Relaxed structures: P42/nmc ZrO2(101) on P-3m1 SrZn2As2(0001)

2 cells of ZrO2(101) on 3 of SrZn2As2(0001), with [1-1-1] along [1-100]; the film is strained by +1.2% and −0.3% in the plane and −0.1% along its normal. The learned potential PET-MAD placed the film on the substrate, for up to three pairs of terminations. DFT then relaxed up to 6 Å on each side of the interface, with the rest of the substrate held and the rest of the film rigid, and the same atoms of each slab alone.

The interface (24 As, 56 O, 12 Sr, 24 Zn and 28 Zr atoms), relaxed in r2SCAN+rVV10:
144
Lattice="0 7.2785 0 -6.3034 -3.6392 0 0 0 61.44" pbc="T T F"
Zn -4.203 -2.426 6.584
Zn -2.102 1.214 6.584
Zn -0.001 4.853 6.584
As -2.104 -1.214 6.932
As -4.205 2.425 6.932
As -0.003 2.425 6.932
Sr -4.202 0.004 9.038
Sr 0 0.004 9.038
Sr -2.101 3.643 9.038
As -4.202 -2.426 11.009
As -2.101 1.213 11.009
As 0 4.852 11.009
Zn -2.101 -1.213 11.729
Zn -4.202 2.426 11.729
Zn 0 2.426 11.729
Zn -4.202 -2.426 13.597
Zn -2.101 1.213 13.597
Zn 0 4.852 13.597
As -2.101 -1.213 14.317
As -4.202 2.426 14.317
As 0 2.426 14.317
Sr -4.202 0 16.287
Sr 0 0 16.287
Sr -2.101 3.639 16.287
As -4.202 -2.426 18.256
As -2.101 1.213 18.256
As 0 4.852 18.256
Zn -2.101 -1.213 18.976
Zn -4.202 2.426 18.976
Zn 0 2.426 18.976
Zn -4.202 -2.426 20.844
Zn -2.101 1.213 20.844
Zn 0 4.852 20.844
As -2.101 -1.213 21.564
As -4.202 2.426 21.564
As 0 2.426 21.564
Sr -4.202 0 23.533
Sr 0 0 23.533
Sr -2.101 3.639 23.533
As -4.202 -2.426 25.502
As -2.101 1.213 25.502
As 0 4.852 25.502
Zn -2.101 -1.213 26.223
Zn -4.202 2.426 26.223
Zn 0 2.426 26.223
Zn -4.202 -2.426 28.091
Zn -2.101 1.213 28.091
Zn 0 4.852 28.091
As -2.109 -1.21 28.807
As -4.194 2.423 28.806
As -0.001 2.421 28.807
Sr -4.245 -0.007 30.779
Sr -6.289 3.603 30.755
Sr -2.076 3.667 30.77
As -2.087 1.21 32.539
As -4.195 4.777 32.844
As -0.015 4.902 33.024
Zn -0.029 2.377 33.322
Zn -2.224 -1.087 33.371
Zn -4.072 2.357 33.359
O -6.282 -1.873 35.232
O -3.036 -0.745 35.303
O -3.351 2.565 35.486
Zr -4.397 4.614 35.874
O -0.004 4.449 36.149
Zr -4.224 0.758 36.282
Zr -1.357 2.757 36.307
Zr -1.202 6.182 36.431
O -5.592 3.311 36.855
O -2.471 4.572 36.902
O -1.999 0.797 37.072
O -4.754 -1.105 37.23
O -4.239 1.26 38.237
O -1.09 2.862 38.321
O -1.056 6.083 38.547
O -4.169 4.331 38.985
Zr -5.264 -1.059 39.22
Zr -2.15 0.852 39.204
Zr -5.352 2.693 39.207
Zr -2.182 4.417 39.241
O -3.282 -0.721 39.819
O -0.178 0.982 39.8
O -6.137 0.668 40.083
O -2.949 2.466 40.122
O -5.335 2.805 41.273
O -2.183 4.624 41.273
O -5.11 -1.231 41.587
O -1.959 0.589 41.587
Zr -6.269 -2.861 42.166
Zr -3.118 -1.041 42.166
Zr -6.263 0.771 42.169
Zr -3.111 2.59 42.169
O -4.274 0.965 42.755
O -1.123 2.785 42.755
O -4.046 4.205 43.06
O -0.894 6.024 43.06
O -3.202 -0.889 44.23
O -0.051 0.931 44.23
O -6.13 0.535 44.543
O -2.978 2.354 44.543
Zr -4.137 0.724 45.122
Zr -0.985 2.544 45.122
Zr -4.13 4.356 45.125
Zr -0.979 6.175 45.125
O -5.294 2.731 45.711
O -2.142 4.551 45.711
O -5.065 -1.309 46.017
O -1.914 0.511 46.017
O -4.221 0.877 47.186
O -1.07 2.696 47.186
O -3.997 4.12 47.5
O -0.846 5.939 47.5
Zr -5.15 -1.157 48.081
Zr -1.998 0.662 48.081
Zr -5.156 2.49 48.078
Zr -2.005 4.309 48.078
O -3.161 -0.963 48.667
O -0.009 0.857 48.667
O -6.085 0.457 48.973
O -2.933 2.276 48.973
O -5.274 2.595 50.139
O -2.122 4.414 50.139
O -4.991 -1.389 50.438
O -1.839 0.431 50.438
Zr -6.135 -3.023 51.007
Zr -2.983 -1.203 51.007
Zr -6.105 0.638 51.046
Zr -2.953 2.457 51.046
O -4.107 0.8 51.624
O -0.955 2.62 51.624
O -4.026 3.987 51.927
O -0.875 5.807 51.927
O -3.199 -1.148 53.049
O -0.048 0.672 53.049
O -5.935 0.36 53.3
O -2.783 2.179 53.3
Zr -3.879 0.616 53.879
Zr -0.727 2.436 53.879
Zr -4.074 4.212 53.989
Zr -0.922 6.031 53.989
O -5.131 2.478 54.577
O -1.979 4.297 54.577
O -5.166 -1.583 54.862
O -2.014 0.236 54.862

The strained slab of P42/nmc ZrO2(101) alone (56 O and 28 Zr atoms), relaxed in r2SCAN+rVV10:
84
Lattice="0 7.2785 0 -6.3034 -3.6392 0 0 0 33.6" pbc="T T F"
O -6.265 -2.464 7.076
O -3.136 -0.681 7.099
O -6.285 0.767 7.361
O -3.134 2.574 7.353
Zr -4.188 0.841 7.945
Zr -1.039 2.657 7.949
Zr -4.368 4.462 8.051
Zr -1.213 6.256 8.059
O -5.47 2.882 8.631
O -2.312 4.678 8.633
O -5.107 -1.075 8.88
O -1.939 0.741 8.867
O -4.251 1.054 10.007
O -1.109 2.86 10.019
O -4.156 4.276 10.3
O -1.006 6.089 10.295
Zr -5.277 -1.012 10.924
Zr -2.124 0.811 10.916
Zr -5.303 2.608 10.879
Zr -2.153 4.422 10.882
O -3.273 -0.827 11.493
O -0.12 0.985 11.493
O -6.162 0.648 11.78
O -3.016 2.465 11.782
O -5.338 2.786 12.954
O -2.186 4.606 12.954
O -5.113 -1.249 13.267
O -1.962 0.57 13.267
Zr -6.272 -2.879 13.846
Zr -3.121 -1.06 13.846
Zr -6.266 0.752 13.849
Zr -3.114 2.572 13.849
O -4.277 0.947 14.435
O -1.125 2.766 14.435
O -4.049 4.186 14.741
O -0.897 6.006 14.741
O -3.205 -0.907 15.91
O -0.053 0.912 15.91
O -6.133 0.516 16.224
O -2.981 2.336 16.224
Zr -4.14 0.706 16.802
Zr -0.988 2.525 16.802
Zr -4.133 4.337 16.805
Zr -0.982 6.157 16.805
O -5.296 2.712 17.391
O -2.145 4.532 17.391
O -5.068 -1.327 17.697
O -1.917 0.492 17.697
O -4.224 0.858 18.867
O -1.073 2.678 18.867
O -4 4.101 19.18
O -0.848 5.921 19.18
Zr -5.153 -1.176 19.762
Zr -2.001 0.644 19.762
Zr -5.159 2.471 19.759
Zr -2.008 4.291 19.759
O -3.164 -0.981 20.348
O -0.012 0.838 20.348
O -6.088 0.438 20.654
O -2.936 2.258 20.654
O -5.277 2.576 21.819
O -2.125 4.396 21.819
O -4.993 -1.408 22.119
O -1.842 0.412 22.119
Zr -6.138 -3.041 22.688
Zr -2.986 -1.221 22.688
Zr -6.108 0.619 22.727
Zr -2.956 2.439 22.727
O -4.11 0.782 23.304
O -0.958 2.601 23.304
O -4.029 3.969 23.608
O -0.877 5.788 23.608
O -3.202 -1.166 24.73
O -0.051 0.653 24.73
O -5.938 0.341 24.98
O -2.786 2.161 24.98
Zr -3.882 0.598 25.559
Zr -0.73 2.417 25.559
Zr -4.077 4.193 25.669
Zr -0.925 6.013 25.669
O -5.134 2.459 26.258
O -1.982 4.279 26.258
O -5.169 -1.602 26.543
O -2.017 0.218 26.543
